Relaxed crystal structures

Hg5Se4S (R3m), relaxed in r2SCAN+rVV10:
{"group": "R3m", "cell": {"a": 4.307, "c": 52.844}, "sites": [["Hg", "3a", 0, 0, 0], ["Hg", "3a", 0, 0, 0.1977], ["Hg", "3a", 0, 0, 0.3956], ["Hg", "3a", 0, 0, 0.5987], ["Hg", "3a", 0, 0, 0.7966], ["Se", "3a", 0, 0, 0.1475], ["Se", "3a", 0, 0, 0.5485], ["Se", "3a", 0, 0, 0.7464], ["Se", "3a", 0, 0, 0.9495], ["S", "3a", 0, 0, 0.3473]]}

Hg5Se4S (R3m), relaxed in r2SCAN:
{"group": "R3m", "cell": {"a": 4.334, "c": 53.162}, "sites": [["Hg", "3a", 0, 0, 0], ["Hg", "3a", 0, 0, 0.1977], ["Hg", "3a", 0, 0, 0.3957], ["Hg", "3a", 0, 0, 0.5988], ["Hg", "3a", 0, 0, 0.7967], ["Se", "3a", 0, 0, 0.1475], ["Se", "3a", 0, 0, 0.5485], ["Se", "3a", 0, 0, 0.7465], ["Se", "3a", 0, 0, 0.9495], ["S", "3a", 0, 0, 0.3474]]}

HgSn3SbP (P21/m), relaxed in r2SCAN+rVV10:
{"group": "P2_1/m", "cell": {"a": 7.206, "b": 4.022, "c": 11.468, "beta": 102.54}, "sites": [["Hg", "2e", 0.1435, 0.25, 0.179], ["Sn", "2e", 0.0674, 0.25, 0.6812], ["Sn", "2e", 0.546, 0.25, 0.6796], ["Sn", "2e", 0.7359, 0.25, 0.0147], ["Sb", "2e", 0.7364, 0.25, 0.4455], ["P", "2e", 0.3799, 0.25, 0.8709]]}

HgSn3SbP (Imm2), relaxed in r2SCAN+rVV10:
{"group": "Imm2", "cell": {"a": 4.473, "b": 4.429, "c": 18.985}, "sites": [["Hg", "2a", 0, 0, 0], ["P", "2b", 0, 0.5, 0.5664], ["Sn", "2a", 0, 0, 0.6408], ["Sn", "2b", 0, 0.5, 0.2291], ["Sn", "2a", 0, 0, 0.3191], ["Sb", "2b", 0, 0.5, 0.9094]]}

HgCd2Se2S (Imm2), relaxed in r2SCAN+rVV10:
{"group": "Imm2", "cell": {"a": 4.271, "b": 12.801, "c": 6.018}, "sites": [["Hg", "2a", 0, 0, 0], ["Cd", "4d", 0, 0.3387, 0.0192], ["S", "2b", 0, 0.5, 0.2617], ["Se", "4d", 0, 0.1669, 0.2631]]}
